Relaxed structures from a DFT study of these cases, among others:
- a top Zr atom (originally bonded to 6 F) carrying 4 acac (the surface has 4 F fewer) on β-ZrF4(100)
- the reaction Zr(acac)4* → Zr vacancy + Zr(acac)4(g) at a top Zr atom (originally bonded to 6 F) on β-ZrF4(100)
- the etch reaction ZrF4(s) + 4 Hacac(g) → Zr(acac)4(g) + 4 HF(g) of bulk ZrF4 (C2/c)
- the reaction Zr(acac)3* + F* + Sn(acac)2(g) → Zr(acac)4* + SnF(acac)(g) at a top Zr atom (originally bonded to 6 F) on β-ZrF4(100)
- the reaction Zr* + 4 F* + 4 Sn(acac)2(g) → Zr vacancy + Zr(acac)4(g) + 4 SnF(acac)(g) at a top Zr atom (originally bonded to 6 F) on β-ZrF4(100)
- the reaction Zr* + 4 F* + 4 Hacac(g) → Zr vacancy + Zr(acac)4(g) + 4 HF(g) at a top Zr atom (originally bonded to 6 F) on β-ZrF4(100)
- a top Zr atom (originally bonded to 6 F) carrying 3 acac (the surface has 3 F fewer) on β-ZrF4(100)
- the reaction Zr(acac)3* + F* + Hacac(g) → Zr(acac)4* + HF(g) at a top Zr atom (originally bonded to 6 F) on β-ZrF4(100)

They can include metastable forms and reference structures, such as a clean host or a free molecule. Learned potentials proposed many of the starting structures, and made any amorphous part.

A slab (C20F124H28O8Zr32), relaxed in r2SCAN+rVV10 with the first 54 atoms held:
212
Lattice="12.5928 0 0 3.1541 12.1914 0 0 0 32.5" pbc="T T F"
F 8.293 0.229 6.013
F 3.203 1.425 6
F 3.574 6.325 6.014
F 11.076 7.521 6
F 10.513 4.226 6.604
F 6.764 6.041 6.618
F 5.794 10.322 6.604
F 14.638 12.137 6.617
F 1.495 4.386 6.896
F 9.369 10.482 6.896
F 5.878 0.895 7.079
F 13.751 6.991 7.079
F 4.005 3.724 7.285
F 11.879 9.819 7.285
Zr 4.113 1.719 7.613
Zr 2.83 5.574 7.57
Zr 11.987 7.815 7.613
Zr 10.704 11.67 7.57
F 10.845 2.102 8.087
F 6.126 8.197 8.088
F 8.74 5.354 8.188
F 4.021 11.45 8.188
F 11.486 5.972 8.32
F 6.767 12.068 8.32
F 4.787 5.819 8.4
F 12.66 11.915 8.4
Zr 11.532 0.152 8.48
Zr 10.416 4.125 8.471
Zr 6.812 6.248 8.48
Zr 5.697 10.221 8.471
F 7.436 0.999 9.049
F 2.662 2.151 9
F 2.717 7.094 9.049
F 10.536 8.247 9.001
F 0.376 1.393 9.327
F 5.309 2.244 9.284
F 8.855 3.015 9.265
F 12.305 3.808 9.312
F 6.688 4.335 9.289
F 8.249 7.488 9.327
F 13.182 8.34 9.285
F 4.135 9.111 9.265
F 7.586 9.904 9.312
F 14.561 10.431 9.289
F 2.225 4.56 9.396
F 10.1 10.656 9.396
F 10.72 0.757 10.428
Zr 7.088 2.545 10.386
Zr 1.327 2.974 10.4
F 10.132 5.055 10.414
F 6.001 6.853 10.428
Zr 2.369 8.641 10.386
Zr 9.201 9.069 10.4
F 5.413 11.15 10.414
F 1.837 1.197 11.448
F 3.151 3.339 11.407
F 14.109 7.041 11.422
F 3.311 10.157 11.443
F 6.185 0.966 11.474
F 8.631 1.639 11.486
F 8.026 4.063 11.454
F 9.713 7.292 11.452
F 3.927 7.745 11.492
F 10.94 9.452 11.535
F 8.672 10.76 11.531
F 12.275 2.457 11.558
F 5.635 3.448 11.574
F 13.408 4.617 11.572
F 7.572 8.557 11.574
F 13.502 9.6 11.559
Zr 9.389 5.393 12.336
Zr 4.658 11.476 12.337
F 12.2 0.096 12.367
Zr 10.605 1.465 12.364
F 10.281 3.484 12.38
F 7.514 6.209 12.379
Zr 5.883 7.556 12.387
F 5.583 9.58 12.381
F 11.388 5.68 12.744
F 5.122 5.663 12.764
F 6.675 11.763 12.812
F 12.953 11.788 12.757
F 12.47 7.891 13.021
Zr 4.266 3.805 13.127
F 2.724 5.233 13.05
Zr 13.404 6.018 13.155
Zr 12.186 9.922 13.196
F 10.556 11.252 13.18
Zr 8.682 12.066 13.171
F 4.581 1.773 13.281
F 2.503 2.885 13.792
F 1.489 0.607 13.941
F 6.893 1.264 13.969
F 9.284 1.792 13.972
F 8.612 4.348 14.009
F 9.423 6.757 13.996
F 4.581 7.868 13.98
F 8.414 10.055 13.974
F 3.884 10.394 13.976
F 11.813 1.912 14.065
F 6.21 3.666 14.081
F 2.138 7.324 14.062
F 7.094 7.939 14.118
F 14.014 9.707 14.128
F 13.076 4.221 14.161
F 10.676 8.911 14.203
Zr 0.995 2.283 15.101
Zr 7.796 2.744 15.1
F 4.063 4.487 15.086
F 12.556 6.477 15.061
Zr 8.871 8.388 15.147
F 4.98 0.033 15.181
Zr 3.109 8.871 15.196
F 12.045 10.89 15.184
F 2.935 1.535 15.846
F 9.671 3.193 16.019
F 4.973 9.191 16.14
F 8.17 0.97 16.229
F 6 2.231 16.201
F 9.758 10.076 16.192
F 1.915 3.776 16.304
F 8.061 6.761 16.288
F 3.553 6.999 16.271
F 14.015 8.229 16.32
F 0.564 0.91 16.363
F 10.397 7.642 16.415
F 2.763 10.296 16.425
F 12.153 3.143 16.458
F 7.478 4.18 16.533
F 7.558 9.174 16.516
Zr 4.496 1.119 17.011
Zr 3.345 5.088 17.017
Zr 12.366 7.27 16.993
F 5.38 5.424 17.097
F 11.367 5.443 17.086
Zr 11.189 11.24 17.085
F 12.095 9.354 17.184
F 6.452 11.509 17.206
F 14.008 5.953 17.371
F 4.057 3.139 17.491
F 9.34 12.172 17.514
Zr 10.701 3.586 17.774
Zr 6.027 9.603 17.886
Zr 7.262 5.759 17.979
F 6.072 7.567 18.09
F 12.77 12.022 18.068
F 9.227 2.323 18.346
F 9.201 4.89 18.25
H 3.496 11.927 18.318
O 11.547 1.827 18.772
F 4.162 1.042 18.905
F 3.429 5.292 18.912
F 12.275 7.308 18.911
F 4.418 9.707 18.918
O 10.715 10.472 18.972
C 12.818 1.696 19.094
C 0.74 0.313 19.15
H 1.829 0.306 19.157
F 6.616 4.551 19.319
F 8.135 6.888 19.284
F 7.264 9.866 19.325
O 11.837 4.347 19.389
C 0.997 2.782 19.474
O 7.693 0.891 19.717
H 2.028 2.601 19.747
C 13.005 4.023 19.79
H 9.397 8.359 19.841
Zr 9.735 0.995 20.006
C 10.006 10.384 20.029
H 13.84 5.926 20.127
H 3.537 12.039 20.073
H 13.693 8.528 20.228
O 13.562 11.219 20.289
H 5.854 2.554 20.439
H 2.662 9.301 20.423
C 6.68 0.606 20.469
C 9.843 9.017 20.586
C 13.691 4.998 20.681
C 9.431 11.491 20.671
O 9.463 2.972 20.756
H 10.839 8.621 20.802
C 14.312 9.093 20.934
H 2.057 4.633 21.038
H 9.649 5.647 20.994
C 6.035 1.755 21.16
C 13.608 10.369 21.24
O 11.395 1.253 21.396
H 8.649 11.297 21.392
H 13.02 5.224 21.513
H 9.228 9.008 21.484
H 5.106 1.467 21.647
C 9.911 3.683 21.715
H 8.224 4.975 21.736
C 9.308 5.041 21.84
H 14.479 8.488 21.823
H 6.741 2.151 21.897
O 8.941 0.521 21.961
C 11.668 2.088 22.315
H 1.158 1.737 22.469
C 12.993 10.588 22.476
C 10.945 3.26 22.555
H 9.582 5.535 22.771
C 12.245 11.733 22.759
C 12.882 1.766 23.132
H 13.049 9.81 23.223
H 11.27 3.916 23.349
H 12.774 0.766 23.557
H 13.058 2.489 23.926
H 10.451 11.909 23.868
C 11.524 11.862 24.067
H 8.649 0.615 24.539
H 11.73 11.035 24.741

A slab (C20F124H28O8Zr32), relaxed in r2SCAN+rVV10 with the first 54 atoms held:
212
Lattice="12.5928 0 0 3.1541 12.1914 0 0 0 32.5" pbc="T T F"
F 8.293 0.229 6.013
F 3.203 1.425 6
F 3.574 6.325 6.014
F 11.076 7.521 6
F 10.513 4.226 6.604
F 6.764 6.041 6.618
F 5.794 10.322 6.604
F 14.638 12.137 6.617
F 1.495 4.386 6.896
F 9.369 10.482 6.896
F 5.878 0.895 7.079
F 13.751 6.991 7.079
F 4.005 3.724 7.285
F 11.879 9.819 7.285
Zr 4.113 1.719 7.613
Zr 2.83 5.574 7.57
Zr 11.987 7.815 7.613
Zr 10.704 11.67 7.57
F 10.845 2.102 8.087
F 6.126 8.197 8.088
F 8.74 5.354 8.188
F 4.021 11.45 8.188
F 11.486 5.972 8.32
F 6.767 12.068 8.32
F 4.787 5.819 8.4
F 12.66 11.915 8.4
Zr 11.532 0.152 8.48
Zr 10.416 4.125 8.471
Zr 6.812 6.248 8.48
Zr 5.697 10.221 8.471
F 7.436 0.999 9.049
F 2.662 2.151 9
F 2.717 7.094 9.049
F 10.536 8.247 9.001
F 0.376 1.393 9.327
F 5.309 2.244 9.284
F 8.855 3.015 9.265
F 12.305 3.808 9.312
F 6.688 4.335 9.289
F 8.249 7.488 9.327
F 13.182 8.34 9.285
F 4.135 9.111 9.265
F 7.586 9.904 9.312
F 14.561 10.431 9.289
F 2.225 4.56 9.396
F 10.1 10.656 9.396
F 10.72 0.757 10.428
Zr 7.088 2.545 10.386
Zr 1.327 2.974 10.4
F 10.132 5.055 10.414
F 6.001 6.853 10.428
Zr 2.369 8.641 10.386
Zr 9.201 9.069 10.4
F 5.413 11.15 10.414
F 6.194 0.948 11.448
F 1.825 1.19 11.437
F 3.13 3.314 11.448
F 9.72 7.297 11.441
F 8.631 1.641 11.487
F 12.27 2.46 11.548
F 8.022 4.067 11.454
F 14.11 7.066 11.467
F 3.927 7.74 11.481
F 10.947 9.466 11.536
F 13.471 9.599 11.527
F 3.298 10.151 11.465
F 8.701 10.75 11.55
F 5.639 3.444 11.585
F 13.398 4.628 11.559
F 7.57 8.563 11.568
Zr 9.387 5.398 12.33
F 12.201 0.096 12.383
Zr 10.61 1.469 12.363
F 10.278 3.491 12.374
F 7.51 6.217 12.377
Zr 5.871 7.562 12.381
F 5.572 9.58 12.373
Zr 4.66 11.479 12.351
F 5.124 5.668 12.75
F 11.389 5.687 12.739
F 6.686 11.764 12.793
F 12.955 11.786 12.779
F 2.72 5.212 13.013
Zr 4.275 3.817 13.147
F 12.498 7.881 13.103
F 4.591 1.774 13.238
Zr 13.402 5.99 13.183
Zr 12.202 9.903 13.181
Zr 8.695 12.081 13.159
F 10.574 11.262 13.262
F 1.523 0.664 13.916
F 6.9 1.319 13.917
F 9.298 1.81 13.968
F 11.81 1.944 14.042
F 2.607 2.89 13.954
F 8.604 4.347 14.011
F 9.406 6.76 13.964
F 4.544 7.863 13.974
F 14.122 9.669 14.009
F 8.373 10.101 14.005
F 3.936 10.423 14.026
F 6.185 3.68 14.133
F 13.101 4.161 14.121
F 7.067 7.988 14.092
F 10.617 8.91 14.118
F 2.129 7.213 14.186
Zr 0.973 2.283 15.137
Zr 7.817 2.751 15.098
F 4.08 4.642 15.078
F 12.498 6.351 15.094
Zr 8.85 8.398 15.116
F 4.973 0.099 15.163
Zr 3.088 8.867 15.211
F 12.179 10.687 15.202
F 2.804 1.449 16.047
F 8.208 0.873 16.096
F 9.653 3.179 16.066
F 7.982 6.73 16.13
F 5.005 9.206 16.126
F 9.814 10.093 16.148
F 0.342 0.835 16.209
F 6.09 2.186 16.241
F 1.943 3.791 16.317
F 10.371 7.62 16.335
F 13.811 8.295 16.252
F 3.511 7.099 16.399
F 12.165 3.174 16.499
F 7.469 4.198 16.547
F 2.74 10.238 16.477
F 7.638 9.129 16.613
Zr 4.531 1.103 17.014
Zr 3.365 5.116 17.023
Zr 12.291 7.19 17.02
Zr 11.286 11.222 17.022
F 11.194 5.398 17.168
F 5.397 5.486 17.169
F 6.573 11.448 17.187
F 13.998 5.97 17.34
F 4.131 3.146 17.412
F 11.885 9.284 17.465
F 9.403 12.128 17.509
F 13.071 11.858 17.712
H 1.312 0.114 17.942
Zr 10.686 3.461 17.873
Zr 7.376 5.8 17.943
Zr 6.026 9.579 17.903
F 9.273 2 18.233
F 6.191 7.579 18.225
F 9.087 4.598 18.448
O 11.63 1.701 18.677
F 8.607 7.061 18.736
F 4.33 9.565 18.784
C 0.858 0.205 18.932
F 4.2 1.039 18.898
F 3.384 5.211 18.924
F 12.236 7.155 18.933
H 9.553 9.248 18.894
C 12.891 1.57 19.015
H 3.229 11.646 18.967
O 11.229 11.354 19.182
O 11.966 4.239 19.333
C 1.072 2.631 19.459
H 2.236 8.488 19.542
F 7.015 10.041 19.485
F 6.664 5.044 19.558
H 1.619 0.025 19.692
Zr 9.781 0.601 19.807
H 2.092 2.423 19.754
C 13.104 3.877 19.778
C 9.891 9.533 19.895
O 13.683 10.811 19.988
C 10.207 10.977 19.952
O 7.684 1.543 20.09
H 10.8 8.953 20.077
H 13.807 5.804 20.28
O 9.931 2.659 20.542
H 5.595 2.943 20.497
C 6.634 1.088 20.604
H 13.466 8.276 20.624
C 14.478 8.678 20.559
H 9.102 9.259 20.588
C 13.761 4.812 20.731
C 9.512 11.886 20.694
C 14.445 10.152 20.774
H 2.164 4.485 21.014
O 11.561 0.772 21.105
C 5.666 2.084 21.165
H 8.627 4.985 21.216
H 10.377 5.076 21.154
H 8.634 11.547 21.224
H 4.684 1.651 21.338
H 2.546 8.172 21.26
C 9.572 3.162 21.65
H 13.121 4.887 21.616
C 9.544 4.653 21.717
C 15.237 10.757 21.75
O 9.154 0.232 21.789
C 15.366 12.143 21.827
H 6.078 2.45 22.112
H 1.314 1.178 22.178
H 3.274 10.136 22.369
H 9.536 5.022 22.741
C 0.612 0.576 22.761
C 8.984 1.018 22.784
C 9.167 2.399 22.763
H 4.314 12.028 23.342
H 12.682 1.262 23.432
H 8.937 2.941 23.669
H 10.741 12.01 23.833
C 8.525 0.339 24.038
H 12.409 11.766 24.314
H 8.389 1.032 24.865

A slab (C20F124H28O8Zr32), relaxed in r2SCAN+rVV10 with the first 54 atoms held:
212
Lattice="12.5928 0 0 3.1541 12.1914 0 0 0 32.5" pbc="T T F"
F 8.293 0.229 6.013
F 3.203 1.425 6
F 3.574 6.325 6.014
F 11.076 7.521 6
F 10.513 4.226 6.604
F 6.764 6.041 6.618
F 5.794 10.322 6.604
F 14.638 12.137 6.617
F 1.495 4.386 6.896
F 9.369 10.482 6.896
F 5.878 0.895 7.079
F 13.751 6.991 7.079
F 4.005 3.724 7.285
F 11.879 9.819 7.285
Zr 4.113 1.719 7.613
Zr 2.83 5.574 7.57
Zr 11.987 7.815 7.613
Zr 10.704 11.67 7.57
F 10.845 2.102 8.087
F 6.126 8.197 8.088
F 8.74 5.354 8.188
F 4.021 11.45 8.188
F 11.486 5.972 8.32
F 6.767 12.068 8.32
F 4.787 5.819 8.4
F 12.66 11.915 8.4
Zr 11.532 0.152 8.48
Zr 10.416 4.125 8.471
Zr 6.812 6.248 8.48
Zr 5.697 10.221 8.471
F 7.436 0.999 9.049
F 2.662 2.151 9
F 2.717 7.094 9.049
F 10.536 8.247 9.001
F 0.376 1.393 9.327
F 5.309 2.244 9.284
F 8.855 3.015 9.265
F 12.305 3.808 9.312
F 6.688 4.335 9.289
F 8.249 7.488 9.327
F 13.182 8.34 9.285
F 4.135 9.111 9.265
F 7.586 9.904 9.312
F 14.561 10.431 9.289
F 2.225 4.56 9.396
F 10.1 10.656 9.396
F 10.72 0.757 10.428
Zr 7.088 2.545 10.386
Zr 1.327 2.974 10.4
F 10.132 5.055 10.414
F 6.001 6.853 10.428
Zr 2.369 8.641 10.386
Zr 9.201 9.069 10.4
F 5.413 11.15 10.414
F 1.823 1.193 11.436
F 14.093 7.054 11.448
F 6.216 0.952 11.459
F 8.634 1.649 11.492
F 12.265 2.464 11.543
F 3.121 3.32 11.461
F 8.023 4.069 11.452
F 13.403 4.636 11.546
F 9.704 7.287 11.45
F 3.921 7.738 11.488
F 10.951 9.447 11.529
F 3.302 10.157 11.455
F 8.674 10.751 11.535
F 5.637 3.46 11.569
F 7.569 8.558 11.571
F 13.493 9.578 11.568
Zr 9.385 5.389 12.343
Zr 4.656 11.481 12.338
F 12.198 0.1 12.383
Zr 10.6 1.466 12.359
F 10.273 3.488 12.391
F 7.506 6.209 12.392
Zr 5.88 7.56 12.379
F 5.571 9.578 12.369
F 11.394 5.693 12.743
F 5.122 5.666 12.752
F 6.67 11.767 12.772
F 12.95 11.787 12.755
Zr 4.292 3.81 13.148
F 2.716 5.19 13.057
F 12.499 7.893 13.148
F 4.608 1.771 13.182
Zr 13.41 6.001 13.162
Zr 12.188 9.926 13.219
F 10.555 11.26 13.179
Zr 8.677 12.068 13.156
F 1.514 0.666 13.913
F 6.875 1.239 14.011
F 9.274 1.772 13.989
F 11.783 1.959 14.024
F 2.654 2.856 13.988
F 8.592 4.315 14.023
F 9.413 6.737 13.985
F 4.577 7.863 13.976
F 8.358 10.113 14.019
F 3.933 10.424 14.013
F 6.21 3.626 14.121
F 13.099 4.13 14.059
F 2.162 7.272 14.088
F 7.086 7.98 14.1
F 10.578 8.91 14.079
F 14.085 9.722 14.086
F 4.813 0.13 15.125
Zr 0.954 2.297 15.097
Zr 7.816 2.701 15.132
F 4.137 4.622 15.084
F 12.584 6.317 15.109
Zr 8.862 8.394 15.123
Zr 3.11 8.87 15.188
F 12.057 10.776 15.192
F 9.698 3.207 16.041
F 12.803 0.874 16.148
F 2.662 1.442 16.134
F 8.025 6.694 16.147
F 5.031 9.177 16.11
F 9.798 10.084 16.119
F 8.154 0.886 16.237
F 6.013 2.185 16.244
F 1.947 3.855 16.241
F 13.948 8.212 16.237
F 3.565 7.057 16.342
F 10.427 7.644 16.315
F 12.212 3.252 16.473
F 2.797 10.222 16.491
F 7.488 4.127 16.602
F 7.638 9.092 16.629
Zr 4.449 1.098 16.991
Zr 3.376 5.116 17.009
Zr 12.348 7.227 17.004
F 5.427 5.435 17.168
F 11.221 5.45 17.165
Zr 11.173 11.175 17.176
F 6.515 11.416 17.188
F 12.108 9.31 17.269
F 4.07 3.141 17.423
F 14.02 5.971 17.408
F 9.235 12.08 17.44
H 1.153 0.072 17.796
Zr 10.739 3.526 17.822
F 13.082 11.758 17.756
Zr 7.374 5.788 17.938
Zr 6.018 9.545 17.891
F 9.399 2.036 18.18
F 6.147 7.537 18.221
F 9.141 4.638 18.428
O 11.751 1.739 18.642
F 8.554 7.074 18.767
F 4.328 9.569 18.798
O 10.333 9.916 18.794
C 0.996 0.267 18.861
F 4.124 1.037 18.888
F 3.438 5.248 18.915
F 12.232 7.226 18.92
C 0.434 1.627 18.963
O 8.011 0.161 19.114
H 3.433 11.706 19.178
O 12.026 4.267 19.319
H 1.932 0.167 19.407
H 6.478 2.299 19.369
C 1.18 2.701 19.405
F 7.015 9.969 19.487
F 6.736 4.96 19.557
Zr 10.081 0.609 19.655
H 2.211 2.522 19.679
C 13.177 3.931 19.744
H 2.355 8.401 19.721
C 6.95 0.31 19.916
C 9.789 10.106 19.908
O 13.767 10.795 19.986
H 13.848 5.862 20.247
C 6.611 1.708 20.28
O 9.919 2.658 20.438
H 10.105 8.069 20.413
C 9.43 11.412 20.358
H 13.415 8.314 20.566
C 13.821 4.871 20.7
C 14.447 8.652 20.661
H 7.423 2.19 20.826
H 8.486 8.686 20.766
C 9.551 8.926 20.787
C 14.485 10.13 20.81
H 5.695 1.758 20.862
H 2.23 4.562 20.979
O 11.698 0.766 21.095
H 10.559 5.051 21.113
H 8.636 11.52 21.082
H 8.811 5.028 21.161
O 9.132 0.336 21.54
H 2.364 8.142 21.475
C 9.688 3.164 21.583
H 13.18 4.936 21.586
C 9.708 4.653 21.667
H 9.826 9.168 21.815
C 15.299 10.742 21.767
C 15.471 12.124 21.835
H 1.516 0.999 22.189
H 3.306 10.113 22.408
C 9.046 1.025 22.612
C 9.343 2.384 22.698
H 9.709 5.007 22.696
C 0.721 0.533 22.777
H 12.835 1.33 23.35
H 4.31 11.988 23.449
H 9.174 2.886 23.64
H 10.696 12.072 23.566
C 8.532 0.277 23.803
H 12.335 11.61 23.989
H 8.475 0.898 24.693

A molecule (C20H28O8Zr), relaxed in r2SCAN+rVV10:
57
C20H28O8Zr
Zr 0 0 0
O -1.781 -1.243 -0.043
C -2.04 -2.424 0.341
C -3.496 -2.741 0.517
C -1.074 -3.406 0.574
C 0.283 -3.186 0.309
C 1.266 -4.315 0.425
O 0.765 -2.072 -0.052
H -3.67 -3.781 0.788
H -4.029 -2.506 -0.406
H -3.903 -2.089 1.293
H -1.395 -4.394 0.869
H 1.781 -4.439 -0.529
H 0.796 -5.253 0.712
H 2.024 -4.043 1.164
O -1.423 1.306 0.997
C -1.806 2.499 0.805
C -3.109 2.872 1.45
C -1.088 3.448 0.071
C 0.183 3.176 -0.447
C 0.982 4.27 -1.095
O 0.743 2.042 -0.397
H -3.898 2.248 1.025
H -3.061 2.641 2.515
H -3.361 3.921 1.312
H -1.483 4.451 -0.011
H 1.94 4.364 -0.581
H 1.2 3.98 -2.125
H 0.467 5.229 -1.086
O -1.296 0.713 -1.641
C -1.06 1.197 -2.787
C -2.217 1.882 -3.457
C 0.176 1.107 -3.439
C 1.233 0.357 -2.916
C 2.496 0.18 -3.707
O 1.206 -0.23 -1.793
H -2.546 2.709 -2.824
H -1.967 2.256 -4.447
H -3.052 1.183 -3.528
H 0.281 1.544 -4.421
H 2.45 0.657 -4.684
H 3.326 0.6 -3.135
H 2.699 -0.885 -3.826
O -0.212 -0.683 2.09
C 0.595 -1.187 2.926
C -0.032 -1.836 4.127
C 1.987 -1.148 2.795
C 2.613 -0.433 1.771
C 4.109 -0.312 1.739
O 1.997 0.167 0.838
H -0.667 -1.109 4.635
H 0.705 -2.228 4.825
H -0.682 -2.645 3.786
H 2.597 -1.599 3.564
H 4.474 -0.757 0.811
H 4.587 -0.795 2.589
H 4.383 0.744 1.714
